Relaxed point defects in In8Te3As6 (Cm)

Each is one defect in a periodic cell, named by the atoms that it adds and removes. Nearby atoms may have rearranged, and its site needn't be the most stable one. Unless it was free, the lattice is the bulk crystal's, which may come from another functional.

One interstitial As atom (As19In24Te9, charge -2, atomic moments summing to 0.5 μB), loosely relaxed in r2SCAN+rVV10:
52
Lattice="-11.2025 6.4889 -0.0261 -11.2025 -6.4889 -0.0261 -3.7281 6.4889 10.5717" pbc="T T T"
In -18.532 -2.035 -0.009
In -18.53 2.022 -0.015
In -11.14 -2.026 0.113
In -11.146 2.031 0.113
Te -8.363 -0.001 1.541
In -5.25 0.017 2.324
Te -11.14 6.482 2.535
Te -14.898 -0.003 2.56
As -3.66 2.13 2.63
As -14.88 4.379 2.616
As -18.649 2.202 2.654
As -7.446 4.276 2.685
As -11.166 -2.22 2.769
As -11.181 2.224 2.769
In -19.746 -0.004 3.621
In -12.284 -0.002 3.647
In -8.63 2.081 3.623
In -16.182 2.313 3.572
In -4.98 4.174 3.606
In -19.819 4.4 3.596
In -12.508 4.277 3.679
In -12.492 8.699 3.679
As -6.92 -0.005 4.238
As -16.272 6.484 6.005
As -16.233 2.192 6.211
As -5.028 4.292 6.243
As -12.46 -0.004 6.273
As -8.79 2.176 6.289
As -19.986 4.312 6.263
As -12.49 4.402 6.286
As -8.715 6.488 6.259
As -12.484 8.572 6.285
In -13.716 2.199 7.016
In -13.712 10.769 7.023
In -9.985 4.32 7.085
In -17.448 4.4 7.06
In -17.451 8.571 7.056
In -9.98 8.66 7.09
In -21.191 6.487 7.232
In -13.922 6.491 7.164
In -6.233 6.488 7.184
As -13.535 6.493 9.742
As -5.793 6.494 9.748
Te -13.83 1.934 9.849
As -20.813 6.482 9.811
Te -17.591 4.649 9.874
Te -10.043 4.606 9.872
Te -17.597 8.357 9.87
Te -10.036 8.366 9.871
Te -13.829 11.052 9.861
In -18.431 2.029 10.525
In -7.238 4.482 10.562

One interstitial In atom (As18In25Te9, charge +3), relaxed in r2SCAN+rVV10:
52
Lattice="-11.2025 6.4889 -0.0261 -11.2025 -6.4889 -0.0261 -3.7281 6.4889 10.5717" pbc="T T T"
Te -7.42 -0.007 2.338
Te -14.909 -0.004 2.391
As -18.646 2.199 2.515
As -7.447 4.288 2.538
As -11.187 -2.131 2.56
As -11.19 2.128 2.554
As -3.764 2.162 2.588
As -14.961 4.322 2.562
Te -11.204 6.491 2.618
In -12.557 -4.128 3.513
In -19.639 -0.001 3.474
In -16.221 2.217 3.504
In -8.733 2.195 3.482
In -12.552 4.125 3.515
In -19.934 4.285 3.464
In -5.024 4.268 3.528
In -16.085 6.484 3.527
In -12.344 -0.001 3.559
As -8.752 2.13 6.091
As -16.217 2.18 6.12
As -5.017 4.308 6.144
As -19.952 4.362 6.072
As -12.453 4.401 6.105
As -16.192 6.486 6.129
As -8.727 6.489 6.09
As -12.455 8.575 6.103
As -12.439 -0.001 6.162
In -13.689 -2.208 6.764
In -13.687 2.204 6.768
In -17.45 -0.001 6.902
In -6.271 2.146 6.925
In -21.145 2.189 6.875
In -17.471 4.337 6.91
In -9.942 4.3 6.908
In -21.177 6.492 7.066
In -13.767 6.487 7.125
Te -13.655 2.257 9.632
As -20.71 6.493 9.619
As -6.316 6.493 9.57
Te -13.653 10.727 9.627
Te -10.15 4.647 9.72
Te -17.667 4.663 9.724
As -13.308 6.489 9.691
Te -17.663 8.332 9.712
Te -10.146 8.346 9.711
In -3.901 6.491 10.412
In -18.658 2.151 10.509
In -7.458 4.347 10.535
In -22.079 4.49 10.47
In -14.958 4.67 10.515
In -14.957 8.31 10.506
In -22.078 8.496 10.471

One interstitial In atom (As18In25Te9, charge +1), loosely relaxed in r2SCAN+rVV10:
52
Lattice="-11.2025 6.4889 -0.0261 -11.2025 -6.4889 -0.0261 -3.7281 6.4889 10.5717" pbc="T T T"
In -12.182 4.833 0.601
Te -7.448 -0.027 2.447
Te -14.906 -0.019 2.453
As -18.657 2.185 2.532
As -14.939 4.338 2.529
As -11.196 -2.186 2.562
As -3.755 2.139 2.63
As -11.189 2.158 2.57
As -7.427 4.311 2.603
Te -11.107 6.471 2.792
In -12.527 -4.208 3.55
In -12.297 -0.011 3.544
In -8.747 2.221 3.532
In -16.217 2.259 3.494
In -19.974 4.229 3.538
In -19.621 0.017 3.594
In -5.008 4.238 3.603
In -16.08 6.452 3.581
In -12.559 4.137 3.685
As -16.232 2.149 6.12
As -8.768 2.119 6.147
As -12.447 -0.02 6.157
As -19.974 4.332 6.157
As -5.033 4.34 6.214
As -16.217 6.471 6.187
As -8.76 6.469 6.192
As -12.508 8.562 6.152
As -12.559 4.251 6.27
In -13.695 -2.208 6.842
In -10.017 4.272 6.95
In -13.775 2.06 7.044
In -6.273 2.157 6.976
In -17.471 4.294 6.978
In -6.302 6.514 7.048
In -10.004 8.655 6.984
In -21.209 6.475 7.138
In -13.774 6.446 7.165
As -6.165 6.51 9.628
Te -13.533 10.787 9.64
Te -10.391 4.587 9.745
As -13.35 6.341 9.727
As -20.741 6.605 9.695
Te -17.669 8.398 9.738
Te -14.005 1.676 9.842
Te -17.612 4.624 9.787
Te -10.132 8.356 9.805
In -7.672 4.476 10.411
In -22.43 8.421 10.441
In -14.848 4.341 10.459
In -22.029 4.515 10.512
In -14.86 8.303 10.467
In -7.413 8.568 10.552

One interstitial In atom (As18In25Te9, charge +2, atomic moments summing to 0.6 μB), relaxed in r2SCAN+rVV10:
52
Lattice="-11.2025 6.4889 -0.0261 -11.2025 -6.4889 -0.0261 -3.7281 6.4889 10.5717" pbc="T T T"
In -18.381 -2.029 -0.038
In -11.248 -1.92 -0.008
In -11.248 1.779 -0.017
In -18.375 1.929 -0.04
In -3.786 2.076 0.046
In -14.989 4.292 0.014
Te -14.93 -0.062 2.449
Te -7.469 -0.07 2.428
As -11.217 -2.216 2.617
As -18.67 2.117 2.58
As -11.214 2.078 2.609
As -7.471 4.248 2.605
As -14.998 4.254 2.638
As -3.809 2.105 2.671
Te -11.233 6.424 2.71
In -8.763 2.161 3.549
In -19.968 4.194 3.532
In -19.693 -0.059 3.564
In -12.354 -0.066 3.594
In -16.257 2.15 3.581
In -1.393 2.285 3.618
In -12.585 4.068 3.588
In -5.057 4.222 3.604
In -16.124 6.418 3.602
As -19.989 4.29 6.141
As -12.448 -0.063 6.196
As -16.251 2.102 6.192
As -8.783 2.08 6.158
As -12.496 4.326 6.178
As -5.049 4.268 6.215
As -16.239 6.423 6.206
As -8.781 6.427 6.173
As -12.502 8.521 6.183
In -13.721 2.126 6.83
In -2.519 4.238 6.856
In -6.3 2.104 6.991
In -9.989 4.242 6.988
In -17.507 4.259 6.979
In -6.31 6.431 7.012
In -9.99 8.611 6.985
In -21.197 6.434 7.129
In -13.803 6.418 7.188
As -6.382 6.429 9.638
Te -13.672 2.156 9.685
As -20.696 6.436 9.678
Te -13.675 10.691 9.686
Te -17.695 4.58 9.794
Te -10.206 4.575 9.798
As -13.352 6.418 9.752
Te -17.692 8.283 9.775
Te -10.205 8.306 9.794
In -3.975 6.427 10.506

Te in place of one In atom (As18In23Te10, charge +3), loosely relaxed in r2SCAN+rVV10:
51
Lattice="-11.2025 6.4889 -0.0261 -11.2025 -6.4889 -0.0261 -3.7281 6.4889 10.5717" pbc="T T T"
In -3.574 -1.776 0.028
In -11.176 2.031 -0.009
In -7.456 4.176 -0.005
Te -7.322 0.059 2.435
Te -11.151 6.444 2.426
As -11.148 -2.137 2.507
Te -14.972 0.109 2.454
As -18.52 2.05 2.553
As -11.145 2.241 2.618
As -3.78 2.243 2.555
As -7.422 4.299 2.613
As -14.921 4.408 2.65
In -8.593 -2.271 3.288
In -12.528 -4.304 3.417
In -12.357 0.088 3.446
In -19.78 -0.037 3.538
In -8.7 2.22 3.585
In -12.499 4.277 3.616
In -4.985 4.318 3.609
In -16.168 2.343 3.709
In -15.989 6.572 3.665
As -19.98 4.231 5.883
As -12.45 -0.025 6.064
As -12.528 8.597 6.072
As -8.68 2.119 6.191
As -12.435 4.311 6.236
As -5.016 4.445 6.22
As -8.691 6.449 6.169
As -16.213 2.262 6.336
As -16.166 6.527 6.287
In -9.942 -0.1 6.823
In -10.026 8.604 6.844
In -13.693 -2.185 6.891
In -13.66 2.13 7.012
In -6.182 2.248 7.025
In -9.92 4.277 6.992
In -17.601 4.425 6.956
In -13.688 6.436 7.19
In -6.272 6.57 7.214
As -20.898 6.03 9.426
Te -10.327 8.16 9.636
Te -18.423 5.013 9.701
Te -13.846 11.192 9.726
Te -13.573 1.554 9.842
Te -10.086 4.501 9.813
As -5.915 6.771 9.788
Te -17.634 8.58 9.82
As -13.342 6.398 9.871
Te -14.957 4.387 10.432
In -7.612 8.631 10.444
In -21.877 8.321 10.516

Te in place of one In atom (As18In23Te10, charge +1), relaxed in r2SCAN+rVV10:
51
Lattice="-11.2025 6.4889 -0.0261 -11.2025 -6.4889 -0.0261 -3.7281 6.4889 10.5717" pbc="T T T"
Te -11.261 -2.04 -0.022
Te -14.883 -0.001 2.413
Te -11.144 6.488 2.425
Te -7.367 0.022 2.454
As -18.604 2.126 2.543
As -3.743 2.178 2.542
As -7.444 4.335 2.542
As -11.162 2.199 2.587
As -14.915 4.336 2.571
As -11.117 -2.13 2.709
In -19.76 -0.01 3.545
In -16.181 2.241 3.544
In -1.316 2.205 3.524
In -8.709 2.254 3.538
In -19.814 4.237 3.496
In -12.484 4.27 3.541
In -5.015 4.252 3.544
In -12.324 0.076 3.57
In -15.99 6.503 3.594
As -19.969 4.34 6.09
As -12.506 8.609 6.135
As -12.444 -0.007 6.177
As -16.215 2.145 6.167
As -8.719 2.134 6.151
As -12.447 4.341 6.167
As -5.027 4.368 6.163
As -16.166 6.469 6.212
As -8.71 6.492 6.177
In -21.197 2.172 6.904
In -13.701 2.178 6.942
In -6.215 2.175 6.98
In -17.486 4.302 6.954
In -9.934 4.303 6.974
In -2.521 4.303 6.956
In -21.181 6.486 7.079
In -13.71 6.448 7.179
In -6.267 6.499 7.182
Te -18.064 4.702 9.65
As -20.8 6.419 9.648
Te -10.302 8.324 9.726
Te -13.913 11.106 9.748
Te -13.754 1.832 9.775
Te -10.115 4.595 9.78
As -13.317 6.425 9.823
As -5.911 6.574 9.759
Te -17.624 8.404 9.768
In -22.337 4.47 10.412
In -7.504 8.513 10.419
In -7.342 4.539 10.5
In -22.176 8.461 10.452
In -14.873 8.503 10.501

Te in place of one In atom (As18In23Te10, charge +2, atomic moments summing to 0.6 μB), loosely relaxed in r2SCAN+rVV10:
51
Lattice="-11.2025 6.4889 -0.0261 -11.2025 -6.4889 -0.0261 -3.7281 6.4889 10.5717" pbc="T T T"
In -3.54 -1.778 -0.004
Te -7.344 0.057 2.432
Te -11.135 6.477 2.385
As -11.192 -2.123 2.54
Te -14.979 0.107 2.457
As -18.504 2.079 2.549
As -3.779 2.234 2.55
As -11.172 2.218 2.606
As -7.442 4.297 2.589
As -14.905 4.409 2.631
In -8.626 -2.273 3.297
In -19.766 -0.019 3.518
In -12.374 0.082 3.483
In -1.329 2.183 3.464
In -8.729 2.224 3.576
In -12.471 4.301 3.584
In -5.005 4.309 3.588
In -16.002 6.561 3.645
In -16.158 2.354 3.718
As -19.98 4.248 5.904
As -12.469 -0.038 6.088
As -12.53 8.581 6.089
As -8.709 2.118 6.186
As -12.423 4.345 6.206
As -5.029 4.429 6.203
As -8.675 6.467 6.157
As -16.171 2.273 6.347
As -16.178 6.524 6.267
In -9.973 -0.099 6.876
In -2.511 4.28 6.94
In -10.02 8.611 6.859
In -13.601 2.16 7.039
In -6.208 2.238 7.023
In -9.914 4.299 6.991
In -17.59 4.415 6.978
In -17.452 0.091 7.18
In -13.711 6.431 7.216
As -20.889 6.068 9.458
Te -18.346 5.012 9.737
Te -10.309 8.181 9.651
Te -13.919 11.031 9.74
Te -13.375 1.567 9.781
Te -10.039 4.54 9.813
As -5.871 6.773 9.78
Te -17.649 8.548 9.817
As -13.43 6.335 9.892
In -7.577 8.631 10.431
Te -15.117 4.394 10.483
In -21.834 8.357 10.496
In -14.898 8.468 10.533
In -11.221 10.7 10.524

As in place of one In atom (As19In23Te9, charge +2), relaxed in r2SCAN+rVV10:
51
Lattice="-11.2025 6.4889 -0.0261 -11.2025 -6.4889 -0.0261 -3.7281 6.4889 10.5717" pbc="T T T"
In -11.146 1.899 -0.016
In -7.466 4.163 -0.01
As -11.156 -2.156 2.389
Te -7.326 0.06 2.428
Te -11.131 6.461 2.384
Te -14.945 0.089 2.472
As -3.74 2.242 2.547
As -18.518 2.072 2.555
As -11.164 2.182 2.625
As -7.414 4.279 2.618
As -14.897 4.416 2.611
In -8.65 -2.262 3.266
In -12.484 -4.281 3.431
In -19.766 -0.038 3.514
In -12.33 0.017 3.506
In -8.721 2.21 3.589
In -12.465 4.279 3.565
In -4.974 4.297 3.612
In -15.978 6.574 3.633
In -16.148 2.35 3.67
As -20.001 4.245 5.874
As -12.49 -0.023 6.146
As -12.539 8.555 6.096
As -8.703 2.112 6.2
As -12.428 4.344 6.186
As -5.011 4.427 6.225
As -8.675 6.461 6.151
As -16.216 2.276 6.297
As -16.174 6.532 6.255
In -9.967 -0.106 6.879
In -17.611 4.433 6.934
In -10.026 8.605 6.853
In -13.672 2.204 7.025
In -6.201 2.239 7.034
In -9.922 4.296 6.974
In -13.697 10.745 6.953
In -17.454 0.089 7.175
In -13.727 6.393 7.257
As -20.891 6.054 9.477
Te -18.348 5.017 9.71
Te -10.27 8.162 9.651
Te -10.039 4.563 9.796
As -5.853 6.785 9.77
Te -17.633 8.571 9.825
Te -13.887 11.013 9.776
Te -13.655 1.992 9.89
As -13.467 6.19 9.925
In -7.554 8.646 10.427
As -15.034 4.37 10.459
In -21.926 8.414 10.504
In -7.26 4.73 10.552

As in place of one In atom (As19In23Te9, charge +1, atomic moments summing to 0.6 μB), relaxed in r2SCAN+rVV10:
51
Lattice="-11.2025 6.4889 -0.0261 -11.2025 -6.4889 -0.0261 -3.7281 6.4889 10.5717" pbc="T T T"
Te -14.921 0.045 2.446
Te -7.361 0.044 2.424
Te -11.128 6.483 2.395
As -11.169 -2.155 2.467
As -18.564 2.124 2.54
As -11.172 2.171 2.61
As -3.738 2.207 2.554
As -7.442 4.311 2.566
As -14.896 4.382 2.585
In -8.678 -2.248 3.377
In -12.495 -4.283 3.479
In -19.75 -0.009 3.523
In -12.328 0.016 3.544
In -12.458 4.278 3.543
In -8.723 2.235 3.562
In -16.165 2.307 3.6
In -5.011 4.273 3.567
In -15.999 6.536 3.599
As -19.994 4.314 5.981
As -12.529 8.566 6.136
As -12.48 -0.021 6.17
As -8.724 2.121 6.175
As -16.21 2.215 6.223
As -12.431 4.345 6.168
As -5.026 4.394 6.186
As -16.179 6.504 6.216
As -8.689 6.491 6.16
In -21.21 2.159 6.872
In -17.545 4.369 6.948
In -13.684 2.201 6.997
In -6.22 2.206 7.003
In -9.92 4.311 6.974
In -2.519 4.269 6.977
In -21.195 6.436 7.015
In -13.74 6.394 7.239
In -6.253 6.542 7.188
As -20.815 6.289 9.595
Te -18.004 4.824 9.723
Te -10.248 8.286 9.7
Te -13.722 2.003 9.846
Te -10.066 4.608 9.788
As -5.85 6.665 9.759
Te -17.626 8.482 9.79
Te -13.914 10.999 9.773
As -13.489 6.189 9.901
In -22.361 4.372 10.448
In -7.481 8.575 10.433
As -15.06 4.369 10.51
In -7.288 4.631 10.515
In -14.862 8.389 10.532
In -22.073 8.462 10.46

In in place of one Te atom (As18In25Te8, charge +1), relaxed in r2SCAN+rVV10:
51
Lattice="-11.2025 6.4889 -0.0261 -11.2025 -6.4889 -0.0261 -3.7281 6.4889 10.5717" pbc="T T T"
In -3.774 -2.106 0.037
In -3.77 2.124 0.04
In -11.744 6.47 1.415
Te -7.401 -0.005 2.434
Te -14.963 -0.006 2.481
As -11.194 -2.059 2.572
As -11.191 2.041 2.57
As -18.724 2.199 2.589
As -14.933 4.282 2.648
As -7.527 4.289 2.61
As -3.724 2.202 2.676
In -12.294 -4.334 3.233
In -12.31 4.297 3.229
In -12.378 -0.01 3.631
In -16.26 2.227 3.597
In -8.781 2.164 3.58
In -19.988 4.319 3.557
In -5.062 4.251 3.617
In -16.037 6.489 3.559
In -19.498 -0.001 3.714
As -12.396 4.409 5.948
As -12.396 8.57 5.95
As -12.451 0 6.235
As -8.73 2.118 6.199
As -16.193 2.179 6.226
As -4.985 4.313 6.245
As -19.936 4.376 6.175
As -16.156 6.488 6.176
As -8.637 6.49 6.321
In -21.174 2.202 6.949
In -13.639 2.253 6.884
In -13.634 10.719 6.886
In -9.971 4.288 6.974
In -17.44 4.355 7.014
In -17.435 8.626 7.007
In -13.661 6.491 7.063
In -21.197 6.493 7.185
In -6.094 6.487 7.251
As -13.3 6.493 9.642
Te -13.875 1.939 9.783
Te -17.604 4.634 9.82
Te -10.21 4.594 9.791
As -20.793 6.49 9.761
Te -17.602 8.367 9.809
Te -10.206 8.401 9.788
Te -13.883 11.049 9.78
As -6.114 6.498 9.921
In -22.32 4.525 10.481
In -14.813 4.564 10.493
In -14.813 8.423 10.488
In -22.309 8.46 10.483

In in place of one Te atom (As18In25Te8, charge +3), loosely relaxed in r2SCAN+rVV10:
51
Lattice="-11.2025 6.4889 -0.0261 -11.2025 -6.4889 -0.0261 -3.7281 6.4889 10.5717" pbc="T T T"
In -11.487 6.477 1.018
Te -7.409 -0.013 2.429
Te -14.892 -0.009 2.463
As -11.14 -2.129 2.574
As -11.141 2.122 2.568
As -3.755 2.121 2.595
As -18.66 2.201 2.563
As -14.95 4.349 2.566
As -7.456 4.273 2.584
In -12.598 -4.016 3.591
In -19.487 -0.009 3.627
In -12.318 -0.002 3.616
In -16.205 2.231 3.555
In -8.722 2.191 3.591
In -12.581 4.029 3.576
In -5.003 4.245 3.585
In -19.924 4.28 3.575
In -16.074 6.476 3.624
As -12.422 0.005 6.226
As -8.741 2.117 6.193
As -16.206 2.19 6.18
As -5.005 4.306 6.207
As -19.944 4.381 6.175
As -12.444 4.407 6.152
As -16.192 6.49 6.215
As -8.705 6.492 6.214
As -12.451 8.589 6.162
In -13.697 -2.17 6.922
In -13.692 2.185 6.912
In -21.143 2.208 6.96
In -6.258 2.155 7.031
In -17.459 4.336 7.014
In -9.939 4.286 6.99
In -17.372 0.004 7.075
In -21.181 6.496 7.194
In -13.76 6.494 7.187
As -13.305 6.484 9.747
Te -13.833 1.983 9.789
Te -17.638 4.643 9.818
Te -10.186 4.627 9.789
As -20.765 6.492 9.753
As -6.068 6.492 9.753
Te -17.632 8.351 9.805
Te -10.18 8.359 9.781
Te -13.825 10.992 9.792
In -7.454 4.415 10.502
In -22.238 4.496 10.471
In -14.877 4.559 10.488
In -14.871 8.417 10.48
In -22.241 8.484 10.474
In -7.45 8.569 10.504

In in place of one Te atom (As18In25Te8, charge -1), loosely relaxed in r2SCAN+rVV10:
51
Lattice="-11.2025 6.4889 -0.0261 -11.2025 -6.4889 -0.0261 -3.7281 6.4889 10.5717" pbc="T T T"
In -11.118 -1.956 -0.014
In -11.123 1.959 -0.008
In -11.011 6.388 2.052
Te -7.481 0.004 2.43
Te -14.906 -0.02 2.491
As -11.25 -2.205 2.624
As -11.261 2.142 2.636
As -18.567 2.232 2.568
As -3.743 2.153 2.613
As -15.001 4.301 2.584
As -7.36 4.267 2.614
In -19.743 0.013 3.27
In -12.476 4.409 3.318
In -12.398 8.461 3.322
In -8.797 2.25 3.523
In -19.993 4.246 3.498
In -16.098 6.487 3.534
In -12.29 -0.039 3.6
In -16.182 2.224 3.611
In -4.961 4.21 3.631
As -12.492 4.379 6.028
As -8.69 6.49 6.001
As -12.482 8.585 6.032
As -19.962 4.352 6.13
As -12.47 -0.016 6.224
As -16.208 2.141 6.231
As -8.764 2.134 6.155
As -16.192 6.485 6.165
As -4.997 4.334 6.253
In -21.188 2.133 6.86
In -9.988 4.353 6.871
In -13.671 2.209 6.977
In -6.262 2.155 7.001
In -17.463 4.327 6.979
In -13.669 10.739 6.994
In -13.709 6.487 7.134
In -21.211 6.486 7.154
In -6.273 6.478 7.194
Te -10.17 4.632 9.695
As -20.809 6.496 9.727
As -13.364 6.494 9.717
Te -10.162 8.383 9.707
Te -13.855 1.923 9.846
Te -17.62 4.602 9.796
As -5.949 6.489 9.826
Te -17.623 8.393 9.789
Te -13.862 11.068 9.874
In -22.263 4.481 10.508
In -7.447 4.475 10.536
In -22.257 8.521 10.483
In -7.435 8.511 10.539

In in place of one Te atom (As18In25Te8, charge -3), relaxed in r2SCAN+rVV10:
51
Lattice="-11.2025 6.4889 -0.0261 -11.2025 -6.4889 -0.0261 -3.7281 6.4889 10.5717" pbc="T T T"
In -18.553 -1.975 0.024
In -18.547 1.962 0.015
In -11.136 -1.984 0.075
In -3.678 -2.009 0.092
In -11.136 1.993 0.078
In -3.676 2.02 0.092
In -11.222 6.489 1.02
Te -14.876 -0.008 2.509
Te -7.497 -0.011 2.571
As -11.307 -2.37 2.684
As -18.767 1.965 2.653
As -3.607 2.176 2.719
As -11.308 2.353 2.694
As -14.806 4.308 2.69
As -7.57 4.505 2.688
In -12.123 4.923 3.386
In -12.116 8.026 3.374
In -12.177 -0.012 3.486
In -16.285 2.271 3.464
In -8.805 2.322 3.51
In -20.008 4.142 3.477
In -5.086 4.208 3.498
In -16.032 6.485 3.516
In -9.339 6.485 3.514
As -12.431 -0.017 6.125
As -16.19 2.145 6.118
As -19.966 4.295 6.148
As -12.413 4.44 6.088
As -12.414 8.513 6.076
As -8.764 2.161 6.178
As -4.98 4.319 6.151
As -16.161 6.478 6.178
As -8.669 6.464 6.203
In -13.627 -2.281 6.792
In -13.632 2.245 6.773
In -6.242 2.162 6.98
In -17.445 4.302 6.956
In -9.967 4.352 7.071
In -21.194 6.471 7.124
In -6.204 6.476 7.13
In -9.965 8.586 7.055
In -13.701 6.481 7.231
Te -13.771 2.052 9.616
Te -13.78 10.945 9.633
As -20.826 6.478 9.711
As -6.025 6.493 9.749
Te -17.607 4.571 9.778
As -13.415 6.495 9.823
Te -17.606 8.422 9.776
Te -10.153 4.574 9.903
Te -10.147 8.405 9.886

In in place of one Te atom (As18In25Te8, charge +2, atomic moments summing to 0.5 μB), loosely relaxed in r2SCAN+rVV10:
51
Lattice="-11.2025 6.4889 -0.0261 -11.2025 -6.4889 -0.0261 -3.7281 6.4889 10.5717" pbc="T T T"
In -11.698 6.477 1.244
Te -7.424 -0.01 2.428
Te -14.916 -0.008 2.477
As -11.175 -2.111 2.581
As -11.175 2.101 2.58
As -18.674 2.201 2.583
As -3.745 2.155 2.63
As -14.948 4.323 2.605
As -7.474 4.277 2.605
In -12.39 -4.309 3.33
In -12.4 4.283 3.338
In -12.339 -0.007 3.627
In -16.21 2.228 3.588
In -8.758 2.182 3.586
In -5.009 4.246 3.614
In -19.962 4.292 3.565
In -16.074 6.484 3.585
In -19.446 -0.006 3.693
As -12.418 4.423 6.018
As -12.42 8.563 6.012
As -12.432 0.002 6.238
As -8.734 2.117 6.198
As -16.191 2.19 6.215
As -4.987 4.301 6.238
As -19.936 4.373 6.176
As -16.169 6.489 6.193
As -8.654 6.489 6.285
In -13.651 -2.228 6.889
In -21.168 2.2 6.941
In -13.654 2.229 6.89
In -9.963 4.287 6.973
In -17.448 4.351 7.02
In -17.448 8.627 7.013
In -13.699 6.496 7.122
In -17.313 0 7.159
In -21.182 6.491 7.191
As -13.304 6.495 9.693
Te -13.871 1.941 9.81
Te -17.614 4.641 9.824
Te -10.229 4.606 9.781
As -20.775 6.491 9.761
As -6.137 6.498 9.849
Te -17.612 8.362 9.815
Te -10.222 8.388 9.772
Te -13.871 11.049 9.807
In -22.289 4.522 10.483
In -14.832 4.558 10.506
In -14.832 8.432 10.5
In -22.284 8.462 10.484
In -7.512 4.388 10.558
In -7.508 8.608 10.558

In in place of one Te atom (As18In25Te8, charge -2, atomic moments summing to 0.5 μB), relaxed in r2SCAN+rVV10:
51
Lattice="-11.2025 6.4889 -0.0261 -11.2025 -6.4889 -0.0261 -3.7281 6.4889 10.5717" pbc="T T T"
In -18.554 -1.993 -0.041
In -11.114 -1.981 0.016
In -11.119 1.989 0.021
In -10.968 6.418 1.805
Te -14.875 -0.013 2.485
Te -7.508 0.002 2.471
As -11.273 -2.261 2.645
As -3.709 2.136 2.612
As -18.593 2.162 2.603
As -14.947 4.324 2.595
As -7.379 4.326 2.635
As -11.278 2.238 2.656
In -12.344 8.318 3.327
In -19.909 0 3.375
In -12.399 4.599 3.356
In -8.8 2.289 3.517
In -20.002 4.205 3.491
In -16.104 6.487 3.524
In -12.229 -0.016 3.565
In -16.175 2.243 3.571
In -4.954 4.204 3.588
As -12.477 8.57 6.026
As -19.97 4.338 6.132
As -12.49 4.381 6.056
As -8.703 6.481 6.094
As -12.482 -0.021 6.189
As -16.197 2.137 6.195
As -8.769 2.142 6.158
As -4.98 4.334 6.213
As -16.188 6.483 6.163
In -10.005 4.342 6.93
In -10.004 8.62 6.924
In -13.663 2.216 6.97
In -6.256 2.167 6.981
In -17.46 4.314 6.963
In -13.653 10.713 6.987
In -21.235 6.484 7.132
In -13.703 6.489 7.157
In -6.269 6.473 7.158
As -20.822 6.489 9.708
As -13.392 6.497 9.746
Te -10.175 8.393 9.75
Te -13.855 1.911 9.812
Te -17.611 4.58 9.783
Te -10.179 4.602 9.758
As -5.955 6.482 9.766
Te -17.611 8.407 9.772
Te -13.864 11.086 9.835
In -7.436 4.487 10.546
In -22.276 8.488 10.521
In -7.428 8.487 10.537

In in place of one As atom (As17In25Te9, charge -2), relaxed in r2SCAN+rVV10:
51
Lattice="-11.2025 6.4889 -0.0261 -11.2025 -6.4889 -0.0261 -3.7281 6.4889 10.5717" pbc="T T T"
Te -7.428 -0.003 2.442
As -3.757 2.154 2.408
As -14.958 4.318 2.408
Te -14.957 -0.013 2.462
As -18.622 2.175 2.545
As -11.222 -2.173 2.566
As -11.221 2.158 2.572
As -7.411 4.311 2.571
Te -11.096 6.477 2.626
In -8.759 2.247 3.516
In -1.395 2.244 3.505
In -19.965 4.241 3.491
In -12.592 4.224 3.495
In -15.97 6.486 3.508
In -19.632 -0.004 3.606
In -12.361 -0.009 3.555
In -16.183 2.322 3.584
In -4.974 4.138 3.624
As -8.776 2.168 6.141
As -19.979 4.341 6.114
As -12.576 4.344 6.118
As -16.241 6.503 6.128
As -12.585 8.645 6.106
As -12.5 0.003 6.177
As -16.332 2.044 6.19
As -5.137 4.479 6.229
As -8.725 6.498 6.225
In -13.819 2.175 6.921
In -10.06 4.337 6.926
In -10.067 8.657 6.911
In -6.242 2.214 6.995
In -17.444 4.301 6.963
In -2.622 4.322 6.953
In -21.221 6.5 7.085
In -13.805 6.495 7.151
In -6.399 6.509 7.648
Te -10.18 4.61 9.717
As -20.805 6.495 9.657
As -13.399 6.491 9.733
Te -10.19 8.393 9.7
Te -13.787 2.006 9.753
Te -17.69 4.616 9.754
Te -17.688 8.382 9.758
Te -13.798 10.984 9.761
In -7.241 4.788 10.214
In -4.916 6.503 10.2
In -7.247 8.2 10.186
In -22.217 4.47 10.451
In -14.96 4.542 10.462
In -14.956 8.439 10.465
In -22.208 8.524 10.45

In in place of one As atom (As17In25Te9, charge -1, atomic moments summing to 0.6 μB), relaxed in r2SCAN+rVV10:
51
Lattice="-11.2025 6.4889 -0.0261 -11.2025 -6.4889 -0.0261 -3.7281 6.4889 10.5717" pbc="T T T"
Te -14.943 -0.005 2.447
Te -7.425 -0.004 2.453
As -18.697 2.168 2.518
As -14.934 4.319 2.544
As -7.484 4.316 2.543
Te -11.186 6.482 2.503
As -11.225 -2.165 2.577
As -11.222 2.16 2.575
As -3.732 2.167 2.556
In -19.756 -0.005 3.547
In -8.769 2.235 3.529
In -16.251 2.291 3.479
In -5.04 4.188 3.518
In -19.976 4.252 3.507
In -16.01 6.491 3.548
In -12.538 -4.239 3.561
In -12.351 -0.001 3.568
In -12.535 4.226 3.568
As -16.252 2.189 6.074
As -5.049 4.328 6.111
As -19.971 4.358 6.13
As -12.496 0.005 6.185
As -8.765 2.141 6.153
As -12.485 4.36 6.188
As -16.188 6.499 6.162
As -8.682 6.492 6.189
As -12.489 8.629 6.182
In -13.771 2.196 6.933
In -21.172 2.167 6.956
In -6.253 2.172 6.999
In -17.458 4.339 6.975
In -9.965 4.327 6.989
In -2.567 4.303 6.964
In -21.231 6.496 7.121
In -6.177 6.507 7.15
In -13.751 6.495 7.188
As -20.874 6.497 9.696
Te -13.95 1.922 9.757
Te -10.095 4.597 9.783
Te -17.665 4.723 9.767
As -13.337 6.494 9.763
In -5.392 6.481 9.778
Te -17.662 8.279 9.761
Te -10.082 8.394 9.774
Te -13.939 11.071 9.765
In -18.414 1.979 10.404
In -22.325 4.461 10.415
In -7.23 4.519 10.449
In -22.336 8.522 10.414
In -14.916 4.544 10.468
In -14.913 8.446 10.463
